Relaxed structures: R-3c GaF3(01-12) on I-42d CuInSe2(101)

3 cells of GaF3(01-12) on 2 of CuInSe2(101), with [2-201] along [11-1]; the film is strained by +1.5% and −1.9% in the plane and +0.2% along its normal. The learned potential PET-MAD placed the film on the substrate, for up to three pairs of terminations. DFT then relaxed up to 6 Å on each side of the interface, with the rest of the substrate held and the rest of the film rigid, and the same atoms of each slab alone.

The interface (20 Cu, 108 F, 36 Ga, 20 In and 40 Se atoms), relaxed in r2SCAN+rVV10:
224
Lattice="-2.893 6.4874 0 -8.6791 -6.4874 0 0 0 60.48" pbc="T T F"
Se -7.071 -4.429 6.827
Se -4.178 2.059 6.827
Cu -8.678 -5.808 7.6
Cu -5.785 0.68 7.6
Cu -8.384 -3.112 8.195
Cu -5.491 3.376 8.195
Se -7.375 -0.758 8.374
Se -1.589 -0.758 8.374
In -8.797 1.386 9.018
In -3.01 1.387 9.018
Se -10.034 -3.203 9.833
Se -7.141 3.284 9.833
In -5.808 -1.179 10.422
In -2.915 5.309 10.422
Se -10.117 0.802 11.224
Se -4.331 0.802 11.224
Cu -8.679 -3.834 11.716
Cu -5.786 2.654 11.716
Se -7.407 -1.889 12.364
Se -4.514 4.598 12.364
Cu -8.679 0.055 13.011
Cu -2.893 0.055 13.011
Se -7.233 1.921 13.502
Se -1.446 1.921 13.502
In -5.786 -2.544 14.306
In -2.893 3.944 14.306
Se -9.951 -0.599 14.953
Se -4.165 -0.599 14.953
In -8.679 -5.142 15.601
In -5.786 1.345 15.601
Se -7.233 -3.12 16.404
Se -4.34 3.367 16.404
Cu -8.679 -1.253 16.895
Cu -2.893 -1.253 16.895
Se -7.407 0.691 17.543
Se -1.621 0.691 17.543
Cu -5.786 -3.852 18.19
Cu -2.893 2.635 18.19
Se -10.126 -1.986 18.681
Se -4.34 -1.986 18.681
In -8.679 -6.451 19.485
In -5.786 0.037 19.485
Se -7.058 -4.506 20.132
Se -4.165 1.981 20.132
In -8.679 -2.562 20.779
In -5.786 3.925 20.779
Se -7.233 -0.54 21.583
Se -1.446 -0.54 21.583
Cu -8.679 1.327 22.074
Cu -2.893 1.327 22.074
Se -4.514 -3.216 22.722
Se -1.621 3.271 22.722
Cu -5.786 -1.272 23.369
Cu -2.893 5.216 23.369
Se -10.126 0.595 23.86
Se -4.34 0.595 23.86
In -8.679 -3.87 24.664
In -5.786 2.617 24.664
Se -7.058 -1.926 25.311
Se -4.165 4.561 25.311
In -8.679 0.018 25.958
In -2.893 0.018 25.958
Se -7.163 2.013 26.769
Se -1.466 2.016 26.767
Cu -5.687 -2.569 27.186
Cu -2.892 3.904 27.249
Se -10.273 -0.662 27.914
Se -4.459 -0.653 27.956
Cu -5.692 1.342 28.572
Cu -8.914 -5.371 28.669
Se -7.305 -3.524 28.74
Se -4.325 3.278 29.086
In -8.311 -1.305 29.562
In -2.901 -1.236 30.029
Se -6.866 0.562 30.493
In -5.84 -4.219 30.701
Se -1.385 0.758 30.738
In -2.64 3.028 31.037
Se -4.665 -2.229 31.724
Se -9.755 -1.48 31.67
F -7.369 -3.96 32.269
F -3.875 4.541 32.298
F -4.843 0.879 32.623
F -2.583 2.741 33.518
F -7.04 -0.837 33.627
F -9.145 -5.261 33.731
F -9.26 0.722 33.701
F -5.22 3.319 33.944
Ga -8.885 -1.093 34.017
Ga -7.509 -4.331 34.1
Ga -4.187 -3.012 34.093
Ga -3.692 4.341 34.128
F -4.307 -1.144 34.202
Ga -5.544 0.276 34.169
Ga -2.206 1.164 34.428
F -6.868 1.603 34.407
F -6.015 -3.258 34.521
F -8.638 -2.881 34.519
F -10.792 -1.253 34.495
F -1.892 -0.638 34.548
F -3.958 1.174 34.985
F -7.601 -4.901 35.909
F -8.611 -0.605 35.866
F -3.706 3.761 35.927
F -3.775 -2.736 35.965
F -5.857 -0.382 35.959
F -1.676 1.793 36.051
F -7.557 -2.597 37.226
F -0.812 -0.417 37.21
F -10.225 -2.081 37.259
F -3.448 0.063 37.257
F -5.58 1.761 37.285
F -8.294 2.197 37.25
Ga -7.223 -4.383 37.706
Ga -8.665 -1.129 37.69
Ga -5.295 -0.05 37.709
Ga -6.751 3.177 37.721
Ga -3.371 4.276 37.718
Ga -1.921 1.028 37.766
F -9.05 -4.505 38.187
F -4.968 -1.845 38.21
F -7.121 -0.18 38.187
F -9.79 0.318 38.21
F -3.039 2.48 38.21
F -5.192 4.145 38.187
F -6.8 -3.862 39.482
F -8.74 -1.811 39.481
F -1.99 0.352 39.481
F -4.872 0.463 39.482
F -6.811 2.514 39.481
F -2.943 4.788 39.482
F -8.431 -5.495 40.772
F -3.842 -1.658 40.765
F -6.502 -1.171 40.772
F -8.664 0.504 40.765
F -1.914 2.667 40.765
F -4.573 3.154 40.772
Ga -6.888 -4.531 41.252
Ga -8.33 -1.287 41.252
Ga -4.96 -0.206 41.252
Ga -1.58 0.875 41.252
Ga -6.402 3.038 41.252
Ga -3.031 4.119 41.252
F -5.339 -3.575 41.726
F -8.007 -3.077 41.749
F -10.161 -1.412 41.726
F -1.257 -0.914 41.749
F -3.41 0.75 41.726
F -6.079 1.248 41.749
F -5.029 -0.88 43.02
F -7.911 -0.769 43.021
F -9.851 1.282 43.02
F -1.161 1.394 43.021
F -3.101 3.445 43.02
F -5.982 3.556 43.021
F -6.882 -2.89 44.304
F -9.541 -2.402 44.311
F -2.791 -0.24 44.311
F -4.953 1.435 44.304
F -7.613 1.922 44.311
F -3.025 5.76 44.304
Ga -6.548 -4.682 44.791
Ga -7.999 -1.437 44.791
Ga -4.62 -0.357 44.791
Ga -1.249 0.725 44.791
Ga -6.071 2.887 44.791
Ga -2.691 3.968 44.791
F -8.378 -4.806 45.265
F -4.296 -2.146 45.288
F -6.45 -0.481 45.265
F -9.118 0.016 45.288
F -2.368 2.179 45.288
F -4.521 3.843 45.265
F -6.129 -4.163 46.56
F -8.069 -2.112 46.559
F -1.318 0.051 46.559
F -4.2 0.162 46.56
F -6.14 2.213 46.559
F -2.272 4.487 46.56
F -3.171 -1.959 47.843
F -7.993 0.203 47.843
F -1.242 2.366 47.843
F -7.759 -5.797 47.85
F -5.83 -1.472 47.85
F -3.902 2.853 47.85
Ga -4.284 -0.501 48.29
Ga -9.106 1.661 48.29
Ga -2.356 3.824 48.29
Ga -7.649 -1.582 48.366
Ga -0.898 0.58 48.366
Ga -5.72 2.743 48.366
F -7.327 -3.386 48.819
F -9.482 -1.731 48.806
F -2.732 0.431 48.806
F -5.398 0.939 48.819
F -7.554 2.593 48.806
F -3.469 5.264 48.819
F -4.442 -1.242 50.01
F -9.263 0.92 50.01
F -2.513 3.083 50.01
F -7.246 -1.096 50.171
F -0.496 1.066 50.171
F -5.317 3.228 50.171
F -6.189 -3.165 51.43
F -8.964 -2.559 51.385
F -11.01 -1.003 51.43
F -2.214 -0.396 51.385
F -4.26 1.159 51.43
F -7.036 1.766 51.385
Ga -4.014 -0.65 51.696
Ga -8.835 1.512 51.696
Ga -2.085 3.675 51.696
Ga -7.35 -1.697 52.027
Ga -0.6 0.465 52.027
Ga -5.421 2.628 52.027
F -7.648 -5.057 52.379
F -3.584 -2.277 52.434
F -5.72 -0.732 52.379
F -8.406 -0.114 52.434
F -1.655 2.048 52.434
F -3.791 3.593 52.379
F -7.53 -2.36 53.63
F -0.78 -0.198 53.63
F -5.602 1.965 53.63

The strained slab of R-3c GaF3(01-12) alone (108 F and 36 Ga atoms), relaxed in r2SCAN+rVV10:
144
Lattice="-2.893 6.4874 0 -8.6791 -6.4874 0 0 0 34.56" pbc="T T F"
F -7.346 -3.623 6.672
F -5.418 0.703 6.673
F -3.489 5.027 6.673
F -9.157 -5.251 7.924
F -4.541 -1.545 7.867
F -7.228 -0.927 7.924
F -9.363 0.617 7.867
F -2.612 2.78 7.867
F -5.299 3.399 7.925
Ga -7.526 -4.287 8.275
Ga -5.597 0.038 8.275
Ga -3.668 4.363 8.275
Ga -8.933 -1.009 8.606
Ga -2.183 1.153 8.606
Ga -7.005 3.316 8.607
F -5.913 -3.424 8.918
F -8.687 -2.819 8.874
F -10.734 -1.262 8.918
F -1.937 -0.656 8.874
F -3.984 0.901 8.918
F -6.758 1.507 8.874
F -7.628 -4.89 10.129
F -5.7 -0.566 10.129
F -3.771 3.76 10.129
F -3.689 -2.576 10.294
F -8.511 -0.414 10.294
F -1.762 1.748 10.294
F -7.549 -2.599 11.479
F -10.211 -2.093 11.495
F -0.799 -0.437 11.48
F -3.461 0.069 11.494
F -5.621 1.725 11.479
F -8.282 2.231 11.495
Ga -7.224 -4.402 11.933
Ga -5.295 -0.077 11.933
Ga -3.366 4.248 11.933
Ga -8.663 -1.156 12.012
Ga -1.913 1.006 12.012
Ga -6.734 3.168 12.012
F -9.04 -4.52 12.445
F -7.111 -0.196 12.445
F -5.182 4.129 12.445
F -4.958 -1.86 12.468
F -9.779 0.302 12.468
F -3.029 2.465 12.468
F -6.79 -3.877 13.74
F -8.73 -1.826 13.739
F -1.98 0.336 13.739
F -4.862 0.448 13.74
F -6.801 2.499 13.739
F -2.933 4.773 13.74
F -8.42 -5.511 15.03
F -3.832 -1.673 15.023
F -6.492 -1.186 15.03
F -8.654 0.489 15.023
F -1.904 2.651 15.023
F -4.563 3.139 15.03
Ga -6.878 -4.546 15.511
Ga -8.32 -1.303 15.51
Ga -4.95 -0.221 15.511
Ga -1.57 0.86 15.51
Ga -6.392 3.022 15.51
Ga -3.021 4.104 15.511
F -5.329 -3.59 15.985
F -7.997 -3.092 16.007
F -10.15 -1.427 15.985
F -1.247 -0.93 16.007
F -3.4 0.735 15.985
F -6.069 1.233 16.007
F -5.019 -0.895 17.279
F -7.901 -0.784 17.279
F -9.841 1.267 17.279
F -1.151 1.379 17.279
F -3.091 3.429 17.279
F -5.972 3.541 17.279
F -6.872 -2.905 18.562
F -9.531 -2.418 18.569
F -2.781 -0.255 18.569
F -4.943 1.42 18.562
F -7.603 1.907 18.569
F -3.015 5.745 18.562
Ga -6.538 -4.697 19.049
Ga -7.989 -1.453 19.05
Ga -4.609 -0.372 19.049
Ga -1.239 0.71 19.05
Ga -6.061 2.872 19.05
Ga -2.681 3.953 19.049
F -8.368 -4.822 19.524
F -4.286 -2.161 19.546
F -6.44 -0.497 19.524
F -9.108 0.001 19.546
F -2.358 2.164 19.546
F -4.511 3.828 19.524
F -6.119 -4.178 20.818
F -8.059 -2.127 20.818
F -1.308 0.035 20.818
F -4.19 0.147 20.818
F -6.13 2.198 20.818
F -2.261 4.472 20.818
F -3.161 -1.975 22.101
F -5.82 -1.487 22.109
F -7.983 0.188 22.101
F -10.642 0.676 22.109
F -1.232 2.35 22.101
F -3.892 2.838 22.109
Ga -4.274 -0.516 22.549
Ga -9.096 1.646 22.549
Ga -2.346 3.809 22.549
Ga -7.639 -1.597 22.625
Ga -0.888 0.565 22.625
Ga -5.71 2.728 22.625
F -7.317 -3.401 23.078
F -9.472 -1.747 23.065
F -2.722 0.416 23.065
F -5.388 0.924 23.078
F -7.544 2.578 23.065
F -3.459 5.249 23.078
F -4.432 -1.257 24.268
F -9.253 0.905 24.268
F -2.503 3.067 24.268
F -7.236 -1.112 24.43
F -0.486 1.051 24.43
F -5.307 3.213 24.43
F -8.954 -2.574 25.643
F -2.204 -0.412 25.643
F -7.026 1.751 25.643
F -6.178 -3.181 25.688
F -11 -1.018 25.688
F -4.25 1.144 25.688
Ga -4.004 -0.666 25.954
Ga -8.825 1.497 25.954
Ga -2.075 3.659 25.954
Ga -7.34 -1.713 26.285
Ga -0.59 0.45 26.285
Ga -5.411 2.612 26.285
F -7.638 -5.072 26.638
F -5.709 -0.747 26.638
F -3.781 3.578 26.638
F -3.574 -2.292 26.692
F -8.396 -0.13 26.692
F -1.645 2.033 26.692
F -7.52 -2.376 27.888
F -0.77 -0.213 27.888
F -5.592 1.949 27.888

The interface (20 Cu, 108 F, 36 Ga, 20 In and 40 Se atoms), relaxed in r2SCAN+rVV10:
224
Lattice="-2.893 6.4874 0 -8.6791 -6.4874 0 0 0 60.48" pbc="T T F"
Se -7.294 -0.687 6.526
Se -1.508 -0.687 6.526
Se -9.864 -3.128 7.694
Se -6.971 3.359 7.694
In -8.242 1.174 7.902
In -2.456 1.174 7.902
In -5.763 -1.331 8.469
In -2.87 5.156 8.469
Se -10.252 0.78 9.43
Se -4.465 0.78 9.43
Cu -8.823 -3.772 9.751
Cu -5.93 2.715 9.751
Se -7.387 -1.92 10.464
Se -4.494 4.567 10.464
Cu -8.661 0.029 11.093
Cu -2.875 0.029 11.093
Se -7.245 1.921 11.621
Se -1.458 1.921 11.621
In -5.786 -2.544 12.415
In -2.893 3.944 12.415
Se -9.951 -0.599 13.063
Se -4.165 -0.599 13.063
In -8.679 -5.142 13.71
In -5.786 1.345 13.71
Se -7.233 -3.12 14.514
Se -4.34 3.367 14.514
Cu -8.679 -1.253 15.005
Cu -2.893 -1.253 15.005
Se -7.407 0.691 15.652
Se -1.621 0.691 15.652
Cu -5.786 -3.852 16.299
Cu -2.893 2.635 16.299
Se -10.126 -1.986 16.79
Se -4.34 -1.986 16.79
In -8.679 -6.451 17.594
In -5.786 0.037 17.594
Se -7.058 -4.506 18.241
Se -4.165 1.981 18.241
In -8.679 -2.562 18.889
In -5.786 3.925 18.889
Se -7.233 -0.54 19.693
Se -1.446 -0.54 19.693
Cu -8.679 1.327 20.184
Cu -2.893 1.327 20.184
Se -4.514 -3.216 20.831
Se -1.621 3.271 20.831
Cu -5.786 -1.272 21.478
Cu -2.893 5.216 21.478
Se -10.126 0.595 21.969
Se -4.34 0.595 21.969
In -8.679 -3.87 22.773
In -5.786 2.617 22.773
Se -7.058 -1.926 23.42
Se -4.165 4.561 23.42
In -8.679 0.018 24.068
In -2.893 0.018 24.068
Se -7.233 2.041 24.871
Se -1.446 2.041 24.871
Cu -5.786 -2.58 25.362
Cu -2.893 3.907 25.362
Se -10.3 -0.636 26.01
Se -4.514 -0.636 26.01
Cu -8.696 -5.19 26.672
Cu -5.769 1.329 26.664
Se -7.23 -3.34 27.141
Se -4.321 3.178 27.208
In -8.595 -1.255 27.914
In -3.02 -1.396 28.02
Se -1.421 0.627 28.533
Se -7.056 0.759 28.635
In -2.87 2.674 29.346
In -5.938 -3.902 29.37
Se -10.04 -1.81 30.012
Cu -8.432 -6.089 30.083
Se -4.612 -1.743 30.063
Cu -5.95 0.897 30.703
Cu -8.584 -3.409 30.852
Cu -5.811 3.51 31.023
Se -7.028 -4.946 31.478
Se -4.112 2.083 31.577
F -7.161 0.537 32.521
F -9.7 -3.731 32.637
F -2.725 -1.528 32.592
F -5.494 -3.706 33.74
F -10.367 -1.517 33.737
F -7.675 -2.173 33.788
F -0.953 0.068 33.784
F -3.696 0.468 33.986
F -5.837 2.29 33.988
Ga -7.319 1.197 34.199
Ga -3.962 2.306 34.21
Ga -9.331 -3.074 34.259
Ga -2.525 -0.973 34.28
Ga -10.784 0.167 34.375
Ga -5.951 -2.1 34.512
F -8.945 0.345 34.638
F -4.21 4.118 34.709
F -8.136 -4.524 34.752
F -4.143 -1.889 34.841
F -6.225 -0.298 34.802
F -2.2 2.485 34.847
F -9.181 -2.443 36.042
F -7.32 1.797 36.036
F -11.145 -0.421 36.099
F -2.386 -0.349 36.075
F -4.385 1.818 36.067
F -6.402 -2.693 36.174
F -9.272 -4.785 37.349
F -4.693 -0.973 37.359
F -7.348 -0.481 37.362
F -9.507 1.187 37.378
F -2.747 3.39 37.393
F -5.444 3.862 37.375
Ga -9.604 -2.993 37.833
Ga -2.858 -0.832 37.838
Ga -7.671 1.324 37.829
Ga -4.3 2.415 37.829
Ga -6.228 -1.915 37.889
Ga -11.057 0.246 37.869
F -5.113 -3.369 38.339
F -7.781 -2.872 38.317
F -9.934 -1.207 38.339
F -1.031 -0.709 38.317
F -3.184 0.955 38.339
F -5.852 1.453 38.317
F -8.091 -5.566 39.611
F -3.28 -1.353 39.612
F -6.162 -1.241 39.611
F -8.102 0.81 39.612
F -1.351 2.972 39.612
F -4.233 3.084 39.611
F -6.238 -3.556 40.895
F -8.4 -1.881 40.902
F -1.65 0.281 40.902
F -4.309 0.769 40.895
F -6.472 2.443 40.902
F -2.381 5.093 40.895
Ga -8.5 -6.09 41.382
Ga -9.942 -2.846 41.382
Ga -6.572 -1.765 41.382
Ga -3.192 -0.684 41.382
Ga -8.014 1.479 41.382
Ga -4.643 2.56 41.382
F -8.823 -4.3 41.878
F -4.742 -1.64 41.856
F -6.895 0.025 41.878
F -9.563 0.523 41.856
F -2.813 2.685 41.856
F -4.966 4.35 41.878
F -9.873 -2.172 43.15
F -3.123 -0.01 43.15
F -7.944 2.153 43.15
F -6.991 -2.283 43.151
F -0.241 -0.121 43.151
F -5.062 2.042 43.151
F -7.289 -4.974 44.441
F -3.198 -2.324 44.434
F -5.361 -0.65 44.441
F -8.02 -0.162 44.434
F -1.27 2 44.434
F -3.432 3.675 44.441
Ga -8.832 -5.939 44.921
Ga -10.283 -2.695 44.921
Ga -6.903 -1.614 44.921
Ga -3.532 -0.533 44.921
Ga -8.354 1.63 44.921
Ga -4.974 2.71 44.921
F -5.784 -3.068 45.417
F -8.452 -2.571 45.395
F -10.606 -0.906 45.417
F -1.702 -0.408 45.395
F -3.855 1.257 45.417
F -6.524 1.754 45.395
F -8.762 -5.265 46.689
F -3.951 -1.052 46.69
F -6.833 -0.94 46.689
F -8.773 1.111 46.69
F -2.023 3.273 46.69
F -4.905 3.385 46.689
F -6.909 -3.255 47.973
F -9.072 -1.58 47.98
F -2.321 0.582 47.98
F -4.981 1.07 47.973
F -7.143 2.745 47.98
F -3.052 5.395 47.973
Ga -3.867 -0.389 48.42
Ga -8.689 1.774 48.42
Ga -1.939 3.936 48.42
Ga -7.253 -1.47 48.496
Ga -0.503 0.692 48.496
Ga -5.325 2.855 48.496
F -9.504 -3.991 48.949
F -2.754 -1.829 48.949
F -5.42 -1.321 48.936
F -7.575 0.334 48.949
F -10.241 0.842 48.936
F -3.491 3.004 48.936
F -5.639 -3.972 50.14
F -10.46 -1.81 50.14
F -3.71 0.352 50.14
F -7.656 -1.956 50.301
F -0.906 0.207 50.301
F -5.727 2.369 50.301
F -7.866 -4.818 51.514
F -5.938 -0.493 51.514
F -4.009 3.832 51.514
F -3.892 -2.049 51.559
F -8.713 0.113 51.559
F -1.963 2.276 51.559
Ga -4.138 -0.239 51.826
Ga -8.96 1.923 51.826
Ga -2.209 4.086 51.826
Ga -7.552 -1.355 52.156
Ga -0.801 0.808 52.156
Ga -5.623 2.97 52.156
F -9.183 -2.32 52.509
F -2.432 -0.158 52.509
F -7.254 2.005 52.509
F -6.496 -2.938 52.563
F -4.568 1.387 52.563
F -2.639 5.712 52.563
F -9.3 -5.017 53.76
F -7.372 -0.692 53.76
F -5.443 3.633 53.76
